Relaxed structures: P6/mmm TaB2(0001) on I-42d ZnGeAs2(110)

11 cells of TaB2(0001) on 2 of ZnGeAs2(110), with [5-4-10] along [1-10]; the film is strained by +2.2% and −3.5% in the plane and +0.7% along its normal. The learned potential PET-MAD placed the film on the substrate, for up to three pairs of terminations. DFT then relaxed up to 6 Å on each side of the interface, with the rest of the substrate held and the rest of the film rigid, and the same atoms of each slab alone.

The interface (48 As, 88 B, 24 Ge, 44 Ta and 24 Zn atoms), relaxed in r2SCAN+rVV10:
228
Lattice="4.6568 6.5018 0 -9.0777 6.5018 0 0 0 50.4" pbc="T T F"
As -5.522 3.976 7.173
As 1.345 3.976 7.173
As -3.226 7.156 7.406
As 3.641 7.156 7.406
Zn -0.749 3.065 7.946
Zn -2.96 9.567 7.946
Ge -5.356 6.154 7.969
Ge 1.511 6.154 7.969
Zn -4.604 3.311 9.394
Zn 2.263 3.311 9.394
As -2.263 4.05 9.544
Ge -9.039 6.493 9.503
Ge -2.172 6.493 9.503
As -6.753 7.349 9.519
As 0.114 7.349 9.519
As -4.473 10.552 9.544
Ge -1.115 3.236 11.531
As 1.192 4.051 11.507
Zn -5.63 6.501 11.541
Zn 1.238 6.501 11.541
As -3.323 7.297 11.527
As 3.544 7.297 11.527
Ge -3.326 9.738 11.531
As -1.019 10.553 11.507
Zn 0 0 13.525
Ge -4.539 3.251 13.525
Ge 2.328 3.251 13.525
As -2.241 4.062 13.523
Zn -2.21 6.502 13.525
As -6.777 7.317 13.528
As 0.09 7.317 13.528
As -4.452 10.563 13.523
Zn -1.105 3.251 15.525
As -5.672 4.066 15.522
As 1.195 4.066 15.522
Ge -5.644 6.502 15.525
Ge 1.223 6.502 15.525
As -3.347 7.312 15.527
As 3.521 7.312 15.527
Zn -3.316 9.753 15.525
Ge 0 0 17.524
Zn -4.539 3.251 17.524
Zn 2.328 3.251 17.524
As -2.239 4.066 17.527
Ge -2.21 6.502 17.524
As -6.78 7.312 17.521
As 0.087 7.312 17.521
As -4.449 10.568 17.527
As -1.133 0.815 19.521
Ge -1.105 3.251 19.523
As 1.192 4.062 19.526
Zn -5.644 6.502 19.523
Zn 1.223 6.502 19.523
As -3.344 7.317 19.521
Ge -3.316 9.753 19.523
As -1.018 10.563 19.526
Zn 0 0 21.523
Ge -4.539 3.251 21.523
Ge 2.328 3.251 21.523
As -2.241 4.062 21.52
Zn -2.21 6.502 21.523
As -6.777 7.317 21.525
As 0.09 7.317 21.525
As -4.452 10.563 21.52
Zn -1.105 3.251 23.522
As -5.672 4.066 23.52
As 1.195 4.066 23.52
Ge -5.644 6.502 23.522
Ge 1.223 6.502 23.522
As -3.347 7.312 23.525
As 3.521 7.312 23.525
Zn -3.316 9.753 23.522
Zn -6.694 9.67 25.443
Ge 0.026 0.061 25.506
As -2.256 4.099 25.533
Ge -2.233 6.518 25.522
As -6.731 7.259 25.544
Zn 0.123 9.722 25.523
As -4.48 10.637 25.487
As 0.087 7.295 25.551
As -1.097 0.971 27.448
Zn 1.348 6.42 27.442
Ge -1.019 3.465 27.532
As 1.339 3.987 27.463
As -3.422 7.333 27.493
Ge -3.388 9.78 27.458
Zn -5.691 6.333 27.565
As -1.05 10.394 27.572
Zn -0.241 0.508 29.636
Zn -2.319 7.295 29.62
Ge 1.604 3.334 29.774
As -1.582 4.561 29.829
As -6.718 6.853 29.768
Ge -0.767 9.431 29.799
As -4.112 10.264 29.817
As 1.247 6.687 29.863
Ta 0.382 4.85 31.719
Ta -3.279 11.944 31.717
Ta 0.814 1.871 31.769
Ta -2.099 3.08 31.829
Ta 2.884 6.653 31.826
Ta -5.368 7.19 31.833
Ta -0.001 7.827 31.8
Ta -2.876 9.01 31.752
Ta -5.756 10.165 31.799
Ta -5.018 4.279 31.889
Ta -2.532 6.003 31.889
B 0.078 0.315 33.362
B -1.008 1.685 33.382
B -3.927 2.87 33.393
B -0.312 3.264 33.356
B 1.491 3.47 33.357
B -3.206 4.441 33.416
B -1.394 4.631 33.401
B 2.205 5.044 33.36
B -6.126 5.661 33.396
B -4.287 5.849 33.431
B -0.702 6.22 33.36
B 1.106 6.418 33.382
B -7.193 7.02 33.376
B -3.578 7.428 33.397
B -1.786 7.612 33.384
B 1.808 7.991 33.396
B -6.488 8.599 33.367
B -4.668 8.802 33.377
B -1.091 9.198 33.398
B -3.967 10.373 33.383
B -2.168 10.577 33.368
B -5.056 11.742 33.364
Ta 0.793 1.897 35.066
Ta -2.116 3.069 35.085
Ta -5.016 4.258 35.063
Ta 0.4 4.847 35.062
Ta -2.481 6.031 35.079
Ta 2.925 6.615 35.064
Ta -5.4 7.226 35.085
Ta 0.018 7.8 35.069
Ta -2.868 8.993 35.076
Ta -5.782 10.169 35.061
Ta -3.255 11.947 35.072
B 0.071 0.32 36.71
B -1.021 1.696 36.71
B -3.92 2.878 36.71
B -0.31 3.276 36.71
B 1.497 3.469 36.71
B -3.209 4.458 36.71
B -1.402 4.652 36.71
B 2.209 5.049 36.71
B -6.108 5.64 36.71
B -4.301 5.834 36.71
B -0.69 6.231 36.71
B 1.117 6.425 36.71
B -7.2 7.016 36.71
B -3.589 7.413 36.71
B -1.782 7.607 36.71
B 1.828 8.004 36.71
B -6.488 8.595 36.71
B -4.681 8.789 36.71
B -1.071 9.187 36.71
B -3.97 10.369 36.71
B -2.163 10.562 36.71
B -5.062 11.744 36.71
Ta 0.784 1.895 38.376
Ta -2.115 3.077 38.376
Ta -5.014 4.259 38.376
Ta 0.403 4.85 38.376
Ta -2.496 6.032 38.376
Ta 2.922 6.623 38.376
Ta -5.395 7.215 38.376
Ta 0.023 7.806 38.376
Ta -2.876 8.988 38.376
Ta -5.775 10.17 38.376
Ta -3.257 11.943 38.376
B 0.069 0.319 40.027
B -1.02 1.696 40.027
B -3.919 2.878 40.027
B -0.312 3.274 40.027
B 1.499 3.47 40.027
B -3.211 4.456 40.027
B -1.401 4.652 40.027
B 2.207 5.048 40.027
B -6.11 5.638 40.027
B -4.3 5.834 40.027
B -0.692 6.23 40.027
B 1.118 6.425 40.027
B -7.199 7.016 40.027
B -3.591 7.412 40.027
B -1.781 7.607 40.027
B 1.826 8.003 40.027
B -6.49 8.594 40.027
B -4.68 8.789 40.027
B -1.073 9.185 40.027
B -3.972 10.367 40.027
B -2.161 10.562 40.027
B -5.06 11.745 40.027
Ta 0.784 1.893 41.675
Ta -2.115 3.075 41.675
Ta -5.014 4.257 41.675
Ta 0.404 4.848 41.675
Ta -2.495 6.03 41.675
Ta 2.922 6.621 41.675
Ta -5.395 7.212 41.675
Ta 0.023 7.803 41.675
Ta -2.876 8.986 41.675
Ta -5.775 10.168 41.675
Ta -3.256 11.941 41.675
B 0.067 0.316 43.315
B -1.015 1.696 43.314
B -3.914 2.878 43.314
B -0.313 3.271 43.315
B 1.503 3.469 43.314
B -3.212 4.453 43.315
B -1.396 4.651 43.314
B 2.205 5.044 43.315
B -6.111 5.636 43.315
B -4.295 5.833 43.314
B -0.693 6.227 43.315
B 1.123 6.424 43.314
B -7.194 7.015 43.314
B -3.593 7.409 43.315
B -1.776 7.606 43.314
B 1.825 8 43.315
B -6.492 8.591 43.315
B -4.675 8.789 43.314
B -1.074 9.182 43.315
B -3.973 10.364 43.315
B -2.157 10.562 43.314
B -5.056 11.744 43.314

The strained slab of P6/mmm TaB2(0001) alone (88 B and 44 Ta atoms), relaxed in r2SCAN+rVV10:
132
Lattice="4.6568 6.5018 0 -9.0777 6.5018 0 0 0 25.6" pbc="T T F"
Ta 0.776 1.927 7.088
Ta -2.123 3.109 7.088
Ta -5.022 4.291 7.088
Ta 0.396 4.882 7.088
Ta -2.503 6.064 7.088
Ta 2.914 6.655 7.088
Ta -5.402 7.246 7.088
Ta 0.015 7.837 7.088
Ta -2.884 9.02 7.088
Ta -5.783 10.202 7.088
Ta -3.264 11.975 7.088
B 0.06 0.35 8.607
B -1.026 1.73 8.607
B -3.925 2.912 8.607
B -0.32 3.305 8.607
B 1.492 3.503 8.607
B -3.219 4.488 8.607
B -1.407 4.685 8.607
B 2.199 5.079 8.607
B -6.118 5.67 8.607
B -4.306 5.868 8.607
B -0.7 6.261 8.607
B 1.112 6.459 8.607
B -7.205 7.05 8.607
B -3.6 7.443 8.607
B -1.787 7.641 8.607
B 1.818 8.034 8.607
B -6.499 8.625 8.607
B -4.686 8.823 8.607
B -1.081 9.216 8.607
B -3.98 10.398 8.607
B -2.168 10.596 8.607
B -5.067 11.778 8.607
Ta 0.776 1.927 10.28
Ta -2.123 3.109 10.28
Ta -5.022 4.291 10.28
Ta 0.396 4.882 10.28
Ta -2.503 6.064 10.28
Ta 2.915 6.655 10.28
Ta -5.402 7.246 10.28
Ta 0.015 7.837 10.28
Ta -2.884 9.02 10.28
Ta -5.783 10.202 10.28
Ta -3.264 11.975 10.28
B 0.063 0.352 11.944
B -1.029 1.728 11.943
B -3.928 2.91 11.943
B -0.317 3.308 11.944
B 1.49 3.501 11.943
B -3.216 4.49 11.944
B -1.409 4.683 11.943
B 2.201 5.081 11.944
B -6.116 5.672 11.944
B -4.309 5.865 11.943
B -0.698 6.263 11.944
B 1.109 6.457 11.943
B -7.208 7.048 11.943
B -3.597 7.445 11.944
B -1.79 7.639 11.943
B 1.821 8.036 11.944
B -6.496 8.627 11.944
B -4.689 8.821 11.943
B -1.078 9.218 11.944
B -3.977 10.4 11.944
B -2.17 10.594 11.943
B -5.069 11.776 11.943
Ta 0.776 1.927 13.61
Ta -2.123 3.109 13.61
Ta -5.022 4.291 13.61
Ta 0.396 4.882 13.61
Ta -2.503 6.064 13.61
Ta 2.914 6.655 13.61
Ta -5.402 7.246 13.61
Ta 0.015 7.837 13.61
Ta -2.884 9.019 13.61
Ta -5.783 10.202 13.61
Ta -3.264 11.975 13.61
B 0.061 0.351 15.26
B -1.028 1.728 15.26
B -3.927 2.91 15.26
B -0.319 3.306 15.26
B 1.491 3.501 15.26
B -3.219 4.488 15.26
B -1.408 4.684 15.26
B 2.199 5.079 15.26
B -6.118 5.67 15.26
B -4.307 5.866 15.26
B -0.7 6.261 15.26
B 1.11 6.457 15.26
B -7.206 7.048 15.26
B -3.599 7.444 15.26
B -1.789 7.639 15.26
B 1.819 8.035 15.26
B -6.498 8.626 15.26
B -4.688 8.821 15.26
B -1.08 9.217 15.26
B -3.98 10.399 15.26
B -2.169 10.594 15.26
B -5.068 11.776 15.26
Ta 0.776 1.925 16.909
Ta -2.123 3.107 16.909
Ta -5.022 4.289 16.909
Ta 0.396 4.88 16.909
Ta -2.503 6.062 16.909
Ta 2.914 6.653 16.909
Ta -5.402 7.244 16.909
Ta 0.015 7.835 16.909
Ta -2.884 9.018 16.909
Ta -5.783 10.2 16.909
Ta -3.264 11.973 16.909
B 0.06 0.348 18.548
B -1.023 1.728 18.547
B -3.922 2.91 18.547
B -0.321 3.303 18.548
B 1.496 3.501 18.547
B -3.22 4.485 18.548
B -1.403 4.683 18.547
B 2.198 5.076 18.548
B -6.119 5.667 18.548
B -4.303 5.865 18.547
B -0.701 6.258 18.548
B 1.115 6.456 18.547
B -7.202 7.047 18.547
B -3.6 7.441 18.548
B -1.784 7.638 18.547
B 1.817 8.032 18.548
B -6.499 8.623 18.548
B -4.683 8.82 18.547
B -1.082 9.214 18.548
B -3.981 10.396 18.548
B -2.164 10.594 18.547
B -5.063 11.776 18.547
